Relaxed crystal structures

ReBrCl3 (Pbca), relaxed in r2SCAN+rVV10:
{"group": "Pbca", "cell": {"a": 6.045, "b": 11.769, "c": 14.412}, "sites": [["Re", "8c", 0.4088, 0.1326, 0.1816], ["Cl", "8c", 0.7336, 0.0184, 0.1937], ["Cl", "8c", 0.0839, 0.2471, 0.1931], ["Cl", "8c", 0.5646, 0.2484, 0.075], ["Br", "8c", 0.2488, 0.0076, 0.0686]]}

ReBr2Cl2 (Cmmm), relaxed in r2SCAN+rVV10:
{"group": "Cmmm", "cell": {"a": 9.149, "b": 8.443, "c": 6.498}, "sites": [["Re", "4k", 0, 0, 0.2087], ["Br", "8n", 0, 0.2881, 0.2421], ["Cl", "4g", 0.2077, 0, 0], ["Cl", "4h", 0.174, 0, 0.5]]}

ReBr2Cl2 (P2/m), relaxed in HSE06+D3:
{"group": "P2/m", "cell": {"a": 5.908, "b": 6.482, "c": 6.33, "beta": 93.95}, "sites": [["Re", "2i", 0, 0.2114, 0], ["Br", "4o", 0.2561, 0.2434, 0.3148], ["Cl", "2m", 0.2486, 0, 0.8304], ["Cl", "2n", 0.2095, 0.5, 0.8571]]}

K4Re2OCl10 (I4/mmm), relaxed in r2SCAN+rVV10:
{"group": "I4/mmm", "cell": {"a": 6.944, "c": 17.649}, "sites": [["O", "2a", 0, 0, 0], ["Re", "4e", 0, 0, 0.1062], ["Cl", "4e", 0, 0, 0.2421], ["Cl", "16m", 0.2424, 0.2424, 0.112], ["K", "4c", 0, 0.5, 0], ["K", "4d", 0, 0.5, 0.25]]}

ReBrCl3 (Pbca), relaxed in r2SCAN+rVV10:
{"group": "Pbca", "cell": {"a": 6.185, "b": 11.765, "c": 14.06}, "sites": [["Re", "8c", 0.405, 0.1286, 0.1787], ["Br", "8c", 0.7387, 0.0064, 0.1844], ["Cl", "8c", 0.0835, 0.2415, 0.1947], ["Cl", "8c", 0.5447, 0.2485, 0.0689], ["Cl", "8c", 0.2523, 0.0116, 0.0703]]}

ReBr2Cl2 (Fdd2), relaxed in r2SCAN+rVV10:
{"group": "Fdd2", "cell": {"a": 11.405, "b": 11.172, "c": 7.707}, "sites": [["Re", "8a", 0, 0, 0], ["Cl", "16b", 0.1551, 0.1462, -0.0073], ["Br", "16b", 0.104, -0.1159, 0.207]]}

ReBr2Cl2 (Fdd2), relaxed in r2SCAN+rVV10:
{"group": "Fdd2", "cell": {"a": 12.131, "b": 11.401, "c": 7.317}, "sites": [["Re", "8a", 0, 0, 0], ["Br", "16b", 0.1673, 0.1333, -0.0296], ["Cl", "16b", 0.0832, -0.1166, 0.2047]]}

Re2BrCl7 (P21/c), relaxed in r2SCAN+rVV10:
{"group": "P2_1/c", "cell": {"a": 6.105, "b": 11.69, "c": 13.995, "beta": 89.22}, "sites": [["Re", "4e", 0.399, 0.1293, 0.181], ["Re", "4e", 0.9067, 0.1272, 0.3226], ["Br", "4e", 0.7345, 0.0044, 0.1871], ["Cl", "4e", 0.2304, 0.0136, 0.3112], ["Cl", "4e", 0.077, 0.2452, 0.1948], ["Cl", "4e", 0.5799, 0.2394, 0.3097], ["Cl", "4e", 0.5508, 0.249, 0.0724], ["Cl", "4e", 0.0489, 0.2473, 0.4324], ["Cl", "4e", 0.2493, 0.012, 0.0715], ["Cl", "4e", 0.7534, 0.0091, 0.432]]}

ReOCl4 (I4), relaxed in r2SCAN+rVV10:
{"group": "I4", "cell": {"a": 8.357, "c": 3.978}, "sites": [["Re", "2a", 0, 0, 0.115], ["O", "2a", 0, 0, 0.539], ["Cl", "8c", 0.2597, 0.0668, 0.0115]]}

Re2BrCl7 (P2/c), relaxed in r2SCAN+rVV10:
{"group": "P2/c", "cell": {"a": 6.485, "b": 6.241, "c": 12.102, "beta": 95.02}, "sites": [["Re", "4g", 0.819, 0.2631, 0.1861], ["Cl", "2e", 0, 0.9393, 0.25], ["Br", "2f", 0.5, 0.0685, 0.25], ["Cl", "4g", 0.8721, 0.4119, 0.3727], ["Cl", "4g", 0.6395, 0.5626, 0.1324], ["Cl", "4g", 0.7524, 0.1066, 0.0177]]}

Re2BrCl7 (P2/c), relaxed in r2SCAN+rVV10:
{"group": "P2/c", "cell": {"a": 6.352, "b": 6.39, "c": 12.033, "beta": 93.69}, "sites": [["Re", "4g", 0.8158, 0.2608, 0.1868], ["Br", "2e", 0, 0.9212, 0.25], ["Cl", "2f", 0.5, 0.0913, 0.25], ["Cl", "4g", 0.8676, 0.4007, 0.375], ["Cl", "4g", 0.6401, 0.5588, 0.1349], ["Cl", "4g", 0.7452, 0.1143, 0.0167]]}
